Relaxed structures: Fm-3m ScAs(100) on Im-3m W(100)

5 cells of ScAs(100) on 8 of W(100), with [031] along [01-1]; the film is strained by +3.3% and +3.3% in the plane and −1.2% along its normal. The learned potential PET-MAD placed the film on the substrate, for up to three pairs of terminations. DFT then relaxed up to 6 Å on each side of the interface, with the rest of the substrate held and the rest of the film rigid, and the same atoms of each slab alone.

The interface (25 As, 25 Sc and 64 W atoms), relaxed in r2SCAN+rVV10:
114
Lattice="6.3177 6.3177 0 -6.3177 6.3177 0 0 0 38.4" pbc="T T F"
W -1.573 1.579 7.233
W -4.732 4.738 7.233
W -1.573 4.738 7.233
W 1.586 4.738 7.233
W -4.732 7.897 7.233
W -1.573 7.897 7.233
W 1.586 7.897 7.233
W -1.573 11.055 7.233
W -3.156 3.159 8.628
W 0.002 3.159 8.628
W -6.315 6.318 8.628
W -3.156 6.318 8.628
W 0.002 6.318 8.628
W 3.161 6.318 8.628
W -3.156 9.477 8.628
W 0.002 9.477 8.628
W -1.579 1.579 10.279
W 1.58 1.579 10.279
W -4.738 4.738 10.279
W -1.579 4.738 10.279
W 1.58 4.738 10.279
W 4.739 4.738 10.279
W -1.579 7.897 10.279
W 1.58 7.897 10.279
W 0 0 11.822
W -3.159 3.159 11.822
W 0 3.159 11.822
W 3.159 3.159 11.822
W -3.159 6.318 11.822
W 0 6.318 11.822
W 3.159 6.318 11.822
W 0 9.476 11.822
W -1.579 1.58 13.432
W 1.578 1.589 13.429
W -4.738 4.739 13.423
W -1.588 4.737 13.428
W 1.579 4.739 13.423
W -1.579 7.897 13.426
W 1.581 7.888 13.429
W -1.57 11.058 13.429
W 0.018 0.025 14.994
W -0.024 3.178 14.994
W -3.165 6.331 14.968
W -0.013 6.312 14.968
W 3.183 6.301 14.994
W -3.146 9.484 14.968
W 0.006 9.464 14.968
W 3.141 9.453 14.994
W -1.579 1.581 16.625
W 1.577 1.64 16.603
W -4.739 4.739 16.57
W -1.639 4.737 16.602
W 1.58 4.739 16.57
W 1.582 7.839 16.603
W -1.58 7.898 16.625
W -1.52 11.059 16.604
W 3.161 3.271 18.054
W 0 6.208 18.053
W -3.27 6.319 18.054
W 0.11 9.476 18.054
W 0.166 0.203 18.186
W -0.2 3.326 18.186
W 3.359 6.156 18.185
W 2.995 9.279 18.185
As -1.579 1.582 19.794
Sc -1.579 7.899 20.081
As 3.233 4.322 20.335
As -0.076 5.163 20.336
As -4.318 6.397 20.336
As 1.16 9.406 20.335
Sc 1.162 2.554 20.447
Sc -2.55 4.324 20.447
Sc 1.996 6.931 20.446
Sc -0.61 11.476 20.446
As -1.579 7.903 22.934
Sc -1.579 1.584 23.106
As 0.937 2.809 23.081
As -2.803 4.101 23.081
Sc 3.455 4.105 23.073
Sc -0.295 5.382 23.074
Sc -4.1 6.618 23.073
As 2.222 6.678 23.081
Sc 0.942 9.186 23.073
As -0.355 11.703 23.081
As -1.579 1.585 25.761
Sc 0.948 2.848 25.761
Sc -2.843 4.112 25.761
As 3.475 4.112 25.761
As -0.316 5.375 25.761
As -4.106 6.639 25.761
Sc 2.212 6.639 25.761
Sc -1.579 7.902 25.761
As 0.948 9.166 25.761
Sc -0.316 11.693 25.761
As 0.945 2.849 28.445
As -2.846 4.113 28.445
As 2.208 6.64 28.445
As -1.582 7.904 28.445
As -0.319 11.694 28.445
Sc -1.578 1.588 28.474
Sc 3.477 4.115 28.474
Sc -0.314 5.379 28.474
Sc -4.105 6.642 28.474
Sc 0.949 9.169 28.474
Sc 0.943 2.854 31.052
Sc -2.847 4.118 31.052
Sc 2.207 6.645 31.052
Sc -1.584 7.909 31.052
Sc -0.32 11.699 31.052
As -1.579 1.586 31.225
As 3.475 4.114 31.225
As -0.316 5.377 31.225
As -4.106 6.641 31.225
As 0.948 9.168 31.225

The strained slab of Fm-3m ScAs(100) alone (25 As and 25 Sc atoms), relaxed in r2SCAN+rVV10:
50
Lattice="6.3177 6.3177 0 -6.3177 6.3177 0 0 0 24" pbc="T T F"
As -1.572 1.589 6.537
As 3.481 4.116 6.538
As -0.309 5.38 6.537
As -4.1 6.643 6.538
As 0.954 9.17 6.535
Sc 0.948 2.858 6.71
Sc -2.844 4.122 6.709
Sc 2.213 6.649 6.709
Sc -1.578 7.911 6.71
Sc -0.315 11.703 6.709
Sc -1.574 1.589 9.286
As 0.95 2.853 9.317
As -2.841 4.115 9.317
Sc 3.479 4.116 9.284
Sc -0.311 5.378 9.287
Sc -4.101 6.642 9.286
As 2.214 6.643 9.317
As -1.575 7.906 9.317
Sc 0.955 9.171 9.286
As -0.313 11.698 9.317
As -1.574 1.589 12.001
Sc 0.953 2.853 12.001
Sc -2.837 4.116 12.001
As 3.48 4.116 12.001
As -0.31 5.38 12.001
As -4.101 6.643 12.001
Sc 2.217 6.643 12.001
Sc -1.574 7.907 12.001
As 0.953 9.17 12.001
Sc -0.31 11.697 12.001
Sc -1.572 1.593 14.714
As 0.95 2.854 14.685
As -2.841 4.118 14.685
Sc 3.482 4.12 14.714
Sc -0.309 5.383 14.714
Sc -4.099 6.647 14.714
As 2.214 6.645 14.685
As -1.577 7.908 14.685
Sc 0.955 9.174 14.714
As -0.313 11.699 14.685
Sc 0.949 2.859 17.292
Sc -2.842 4.123 17.292
Sc 2.212 6.65 17.292
Sc -1.579 7.913 17.292
Sc -0.315 11.704 17.292
As -1.574 1.591 17.465
As 3.48 4.118 17.465
As -0.311 5.382 17.465
As -4.101 6.645 17.465
As 0.953 9.172 17.465
